Relaxed structures from a DFT study of SiMe3Cl adsorbed on amorphous HfO2 with 6.7 OH per nm²

They can include metastable forms and reference structures, such as a clean host or a free molecule. Learned potentials proposed many of the starting structures, and made any amorphous part.

A slab (C3ClH23Hf28O63Si), relaxed in r2SCAN+rVV10 with the first 49 atoms held:
119
Lattice="11.0452 0 0 -0.3012 10.8186 0 0 0 34" pbc="T T F"
H 3.936 6.808 5
O 4.146 7.473 5.655
H 0.503 1.544 6.021
H 2.618 3.776 6.006
O 1.034 0.885 6.479
O 1.971 3.436 6.627
H 6.892 8.544 6.691
O 1.544 9.102 6.869
O 9.528 8.735 7.066
Hf 3.057 7.979 7.209
H 4.377 10.627 7.22
O 2.018 6.307 7.3
O 4.565 9.685 7.311
O 6.901 8.257 7.61
Hf -0.088 9.996 7.559
O 10.165 4.413 7.75
Hf 2.333 1.742 7.914
O 4.261 1.958 7.916
Hf 1.026 4.792 7.981
H 6.879 6.044 7.958
O 9.872 0.572 8.287
O 6.962 5.309 8.578
O 7.571 2.533 8.751
Hf 8.725 8.243 8.782
O 1.72 0.124 8.932
Hf 5.617 9.168 9.042
O 1.548 3.061 9.13
Hf 8.717 4.309 9.109
O 3.958 7.954 9.117
Hf 5.618 2.347 9.356
O 9.403 6.454 9.389
O 10.53 9.066 9.431
O 5.564 0.263 9.567
Hf 8.797 1.012 9.78
O 7.66 9.826 9.836
O 0.983 5.385 9.872
O 5.046 4.194 9.951
O 6.887 7.56 9.973
O 9.74 2.813 10.215
Hf 6.206 5.764 10.69
O 1.466 8.172 10.661
Hf 0.733 10.249 10.7
Hf -0.152 6.857 10.828
Hf 0.517 3.438 10.92
O 7.726 4.499 10.956
O 4.279 2.079 11.061
O 6.846 1.814 11.203
Hf 3.387 7.977 11.179
O 5.192 9.052 11.168
O 9.974 0.157 11.247
O 0.987 1.481 11.341
O 4.173 6.113 11.329
O 2.798 10.172 11.548
Hf 5.171 0.303 11.636
O 10.298 5.038 11.598
Hf 4.024 4.003 11.762
O 9.403 8.089 11.79
Hf 7.379 8.703 11.754
O 2.087 3.872 12.165
O 6.734 6.888 12.47
O 6.691 10.459 12.516
Hf 7.481 3.126 12.609
O 5.768 4.241 12.608
O 0.454 9.901 12.726
O 0.391 6.868 12.919
Hf 10.79 1.061 12.982
O 8.856 1.711 13.207
O -0.075 3.152 13.232
O 3.018 8.109 13.245
O 4.418 0.175 13.516
Hf 10.226 5.146 13.585
Hf 10.157 8.586 13.743
Hf 2.253 10.087 13.747
O 8.281 4.696 13.805
O 7.946 8.761 13.848
H 5.795 4.869 13.919
O 3.2 5.199 14.02
O 1.565 1.224 14.075
O 6.565 1.871 14.097
Hf 7.927 0.153 14.174
Hf 1.858 3.326 14.164
O 3.888 2.856 14.317
Hf 7.424 6.693 14.379
Hf 1.929 6.803 14.378
O 9.642 10.511 14.386
O 9.464 6.833 14.625
O 0.748 5.046 14.827
O 5.88 5.311 14.839
O 0.986 8.62 14.865
Hf 4.93 1.32 15.087
O 6.183 10.648 15.671
O 3.115 10.675 15.702
Hf 4.192 4.67 15.798
H 6.075 9.71 15.919
O 6.653 7.631 15.974
O 2.962 6.46 16.168
O 2.356 3.58 16.26
Cl 8.891 1.991 16.444
H 0.232 10.696 16.396
H 2.494 10.744 16.433
O 5.103 2.818 16.603
H 1.691 4.168 16.64
H 6.077 7.115 16.558
H 3.183 6.92 16.981
H 8.562 9.421 17.077
H 1.075 1.389 17.161
H 5.856 2.89 17.193
C 0.532 0.454 17.324
O 4.909 5.548 17.485
Si 9.836 0.751 17.881
C 8.551 10.004 18.001
H 5.558 5.149 18.066
H 0.749 10.695 18.097
H 7.507 10.203 18.249
H 8.973 9.373 18.788
H 10.294 2.694 19.337
C 9.772 1.742 19.453
H 8.744 1.952 19.753
H 10.254 1.193 20.267

A slab (C3ClH23Hf28O63Si), relaxed in r2SCAN+rVV10 with the first 49 atoms held:
119
Lattice="11.0452 0 0 -0.3012 10.8186 0 0 0 34" pbc="T T F"
H 3.936 6.808 5
O 4.146 7.473 5.655
H 0.503 1.544 6.021
H 2.618 3.776 6.006
O 1.034 0.885 6.479
O 1.971 3.436 6.627
H 6.892 8.544 6.691
O 1.544 9.102 6.869
O 9.528 8.735 7.066
Hf 3.057 7.979 7.209
H 4.377 10.627 7.22
O 2.018 6.307 7.3
O 4.565 9.685 7.311
O 6.901 8.257 7.61
Hf -0.088 9.996 7.559
O 10.165 4.413 7.75
Hf 2.333 1.742 7.914
O 4.261 1.958 7.916
Hf 1.026 4.792 7.981
H 6.879 6.044 7.958
O 9.872 0.572 8.287
O 6.962 5.309 8.578
O 7.571 2.533 8.751
Hf 8.725 8.243 8.782
O 1.72 0.124 8.932
Hf 5.617 9.168 9.042
O 1.548 3.061 9.13
Hf 8.717 4.309 9.109
O 3.958 7.954 9.117
Hf 5.618 2.347 9.356
O 9.403 6.454 9.389
O 10.53 9.066 9.431
O 5.564 0.263 9.567
Hf 8.797 1.012 9.78
O 7.66 9.826 9.836
O 0.983 5.385 9.872
O 5.046 4.194 9.951
O 6.887 7.56 9.973
O 9.74 2.813 10.215
Hf 6.206 5.764 10.69
O 1.466 8.172 10.661
Hf 0.733 10.249 10.7
Hf -0.152 6.857 10.828
Hf 0.517 3.438 10.92
O 7.726 4.499 10.956
O 4.279 2.079 11.061
O 6.846 1.814 11.203
Hf 3.387 7.977 11.179
O 5.192 9.052 11.168
O 9.965 0.16 11.256
O 0.983 1.48 11.34
O 4.174 6.113 11.33
O 2.798 10.175 11.548
Hf 5.155 0.3 11.636
O 10.296 5.035 11.593
Hf 7.384 8.7 11.746
Hf 4.025 4.004 11.767
O 9.408 8.091 11.789
O 2.087 3.87 12.162
O 6.738 6.885 12.47
O 6.69 10.459 12.494
Hf 7.48 3.126 12.606
O 5.771 4.242 12.612
O 0.454 9.904 12.728
O 0.396 6.865 12.917
Hf 10.79 1.062 12.986
O 8.858 1.72 13.236
O -0.073 3.155 13.238
O 3.019 8.108 13.242
O 4.426 0.157 13.528
Hf 10.225 5.151 13.578
Hf 10.161 8.596 13.749
O 8.284 4.691 13.812
O 7.946 8.766 13.834
Hf 2.25 10.084 13.76
H 5.797 4.869 13.929
O 3.197 5.189 14.019
Hf 7.918 0.134 14.147
O 1.569 1.225 14.074
O 6.566 1.868 14.097
Hf 1.864 3.328 14.166
O 3.895 2.849 14.311
Hf 7.417 6.702 14.38
Hf 1.936 6.798 14.376
O 9.634 10.519 14.39
O 9.46 6.841 14.612
O 0.736 5.05 14.836
O 5.881 5.312 14.849
O 0.992 8.616 14.86
Hf 4.932 1.318 15.096
O 3.116 10.67 15.707
O 6.231 10.679 15.694
Hf 4.196 4.655 15.815
H 8.135 2.411 15.919
O 6.61 7.681 15.932
H 9.902 2.374 16.046
H 6.135 9.744 15.964
O 2.974 6.458 16.165
O 2.341 3.594 16.257
H 6.058 7.173 16.544
H 2.524 10.708 16.463
C 8.97 2.227 16.602
O 5.066 2.799 16.603
H 1.684 4.206 16.608
H 7.68 5.157 16.791
H 9.422 5.513 16.793
H 8.944 1.194 16.959
H 3.173 6.909 16.988
H 5.589 2.814 17.415
C 8.588 5.157 17.404
O 4.905 5.497 17.508
Si 8.877 3.433 18.012
H 5.512 5.072 18.118
H 8.439 5.868 18.218
H 0.206 3.473 18.636
Cl 7.152 2.939 19.128
C 10.317 3.27 19.168
H 10.38 2.259 19.575
H 10.243 3.97 20.002

A slab (C3ClH23Hf28O63Si), relaxed in r2SCAN+rVV10 with the first 49 atoms held:
119
Lattice="11.0452 0 0 -0.3012 10.8186 0 0 0 34" pbc="T T F"
H 3.936 6.808 5
O 4.146 7.473 5.655
H 0.503 1.544 6.021
H 2.618 3.776 6.006
O 1.034 0.885 6.479
O 1.971 3.436 6.627
H 6.892 8.544 6.691
O 1.544 9.102 6.869
O 9.528 8.735 7.066
Hf 3.057 7.979 7.209
H 4.377 10.627 7.22
O 2.018 6.307 7.3
O 4.565 9.685 7.311
O 6.901 8.257 7.61
Hf -0.088 9.996 7.559
O 10.165 4.413 7.75
Hf 2.333 1.742 7.914
O 4.261 1.958 7.916
Hf 1.026 4.792 7.981
H 6.879 6.044 7.958
O 9.872 0.572 8.287
O 6.962 5.309 8.578
O 7.571 2.533 8.751
Hf 8.725 8.243 8.782
O 1.72 0.124 8.932
Hf 5.617 9.168 9.042
O 1.548 3.061 9.13
Hf 8.717 4.309 9.109
O 3.958 7.954 9.117
Hf 5.618 2.347 9.356
O 9.403 6.454 9.389
O 10.53 9.066 9.431
O 5.564 0.263 9.567
Hf 8.797 1.012 9.78
O 7.66 9.826 9.836
O 0.983 5.385 9.872
O 5.046 4.194 9.951
O 6.887 7.56 9.973
O 9.74 2.813 10.215
Hf 6.206 5.764 10.69
O 1.466 8.172 10.661
Hf 0.733 10.249 10.7
Hf -0.152 6.857 10.828
Hf 0.517 3.438 10.92
O 7.726 4.499 10.956
O 4.279 2.079 11.061
O 6.846 1.814 11.203
Hf 3.387 7.977 11.179
O 5.192 9.052 11.168
O 9.974 0.157 11.247
O 0.986 1.481 11.341
O 4.173 6.113 11.329
O 2.797 10.172 11.548
Hf 5.171 0.304 11.636
O 10.298 5.038 11.598
Hf 4.024 4.003 11.762
O 9.403 8.089 11.79
Hf 7.379 8.703 11.754
O 2.087 3.872 12.165
O 6.733 6.887 12.47
O 6.691 10.459 12.516
Hf 7.481 3.125 12.609
O 5.768 4.24 12.609
O 0.453 9.9 12.726
O 0.391 6.868 12.919
Hf 10.789 1.06 12.982
O 8.856 1.711 13.21
O -0.076 3.152 13.232
O 3.018 8.109 13.245
O 4.417 0.176 13.516
Hf 10.225 5.145 13.585
Hf 10.156 8.585 13.742
Hf 2.253 10.087 13.747
O 8.28 4.696 13.805
O 7.946 8.76 13.848
H 5.795 4.867 13.919
O 3.2 5.199 14.02
O 1.565 1.223 14.075
O 6.564 1.87 14.098
Hf 7.927 0.152 14.175
Hf 1.857 3.325 14.164
O 3.888 2.855 14.317
Hf 7.423 6.692 14.378
Hf 1.928 6.803 14.378
O 9.642 10.51 14.386
O 9.463 6.833 14.626
O 0.748 5.046 14.827
O 5.88 5.309 14.84
O 0.986 8.619 14.864
Hf 4.929 1.319 15.087
O 6.179 10.645 15.669
O 3.115 10.674 15.701
Hf 4.192 4.669 15.798
H 6.071 9.706 15.915
O 6.648 7.631 15.971
O 2.962 6.459 16.168
O 2.355 3.58 16.26
H 0.241 10.683 16.386
H 2.493 10.742 16.432
Cl 8.888 1.966 16.46
O 5.1 2.817 16.604
H 1.69 4.167 16.64
H 6.072 7.114 16.556
H 3.183 6.92 16.981
H 8.568 9.381 17.031
H 1.068 1.371 17.171
H 5.848 2.886 17.201
C 0.534 0.429 17.321
O 4.91 5.547 17.485
Si 9.834 0.702 17.876
C 8.558 9.947 17.965
H 5.561 5.151 18.064
H 0.754 10.665 18.088
H 7.514 10.134 18.223
H 8.989 9.303 18.738
H 10.269 2.617 19.378
C 9.756 1.658 19.47
H 8.725 1.85 19.772
H 10.241 1.093 20.271

A slab (C3ClH23Hf28O63Si), relaxed in r2SCAN+rVV10 with the first 49 atoms held:
119
Lattice="11.0452 0 0 -0.3012 10.8186 0 0 0 34" pbc="T T F"
H 3.936 6.808 5
O 4.146 7.473 5.655
H 0.503 1.544 6.021
H 2.618 3.776 6.006
O 1.034 0.885 6.479
O 1.971 3.436 6.627
H 6.892 8.544 6.691
O 1.544 9.102 6.869
O 9.528 8.735 7.066
Hf 3.057 7.979 7.209
H 4.377 10.627 7.22
O 2.018 6.307 7.3
O 4.565 9.685 7.311
O 6.901 8.257 7.61
Hf -0.088 9.996 7.559
O 10.165 4.413 7.75
Hf 2.333 1.742 7.914
O 4.261 1.958 7.916
Hf 1.026 4.792 7.981
H 6.879 6.044 7.958
O 9.872 0.572 8.287
O 6.962 5.309 8.578
O 7.571 2.533 8.751
Hf 8.725 8.243 8.782
O 1.72 0.124 8.932
Hf 5.617 9.168 9.042
O 1.548 3.061 9.13
Hf 8.717 4.309 9.109
O 3.958 7.954 9.117
Hf 5.618 2.347 9.356
O 9.403 6.454 9.389
O 10.53 9.066 9.431
O 5.564 0.263 9.567
Hf 8.797 1.012 9.78
O 7.66 9.826 9.836
O 0.983 5.385 9.872
O 5.046 4.194 9.951
O 6.887 7.56 9.973
O 9.74 2.813 10.215
Hf 6.206 5.764 10.69
O 1.466 8.172 10.661
Hf 0.733 10.249 10.7
Hf -0.152 6.857 10.828
Hf 0.517 3.438 10.92
O 7.726 4.499 10.956
O 4.279 2.079 11.061
O 6.846 1.814 11.203
Hf 3.387 7.977 11.179
O 5.192 9.052 11.168
O 9.965 0.16 11.256
O 0.982 1.48 11.34
O 4.174 6.113 11.33
O 2.798 10.175 11.548
Hf 5.155 0.3 11.636
O 10.296 5.036 11.593
Hf 7.384 8.7 11.746
Hf 4.025 4.004 11.767
O 9.408 8.091 11.789
O 2.087 3.87 12.162
O 6.739 6.885 12.47
O 6.689 10.459 12.494
Hf 7.48 3.126 12.606
O 5.771 4.243 12.613
O 0.454 9.904 12.728
O 0.395 6.865 12.917
Hf 10.79 1.062 12.987
O 8.859 1.72 13.235
O -0.073 3.155 13.238
O 3.019 8.108 13.242
O 4.427 0.157 13.528
Hf 10.224 5.152 13.578
Hf 10.161 8.596 13.749
O 8.284 4.692 13.812
O 7.946 8.767 13.833
Hf 2.25 10.085 13.76
H 5.797 4.87 13.93
O 3.196 5.189 14.019
Hf 7.919 0.134 14.146
O 1.57 1.225 14.074
O 6.567 1.869 14.097
Hf 1.864 3.328 14.166
O 3.896 2.849 14.313
Hf 7.416 6.703 14.38
Hf 1.936 6.798 14.376
O 9.634 10.52 14.39
O 9.459 6.842 14.613
O 0.735 5.05 14.836
O 5.881 5.313 14.849
O 0.992 8.616 14.86
Hf 4.933 1.317 15.096
O 3.117 10.671 15.708
O 6.234 10.681 15.695
Hf 4.196 4.653 15.815
H 8.143 2.428 15.917
O 6.604 7.687 15.926
H 9.909 2.432 16.037
H 6.139 9.745 15.964
O 2.974 6.457 16.164
O 2.34 3.594 16.256
H 6.052 7.181 16.54
H 2.524 10.71 16.463
C 8.984 2.261 16.598
O 5.067 2.799 16.603
H 1.683 4.205 16.608
H 7.637 5.168 16.8
H 9.374 5.553 16.801
H 8.985 1.227 16.95
H 3.172 6.907 16.989
H 5.591 2.813 17.414
C 8.546 5.18 17.411
O 4.9 5.494 17.51
Si 8.867 3.459 18.012
H 5.501 5.068 18.125
H 8.387 5.885 18.229
H 0.194 3.557 18.642
Cl 7.154 2.925 19.125
C 10.31 3.325 19.17
H 10.4 2.313 19.569
H 10.214 4.016 20.009
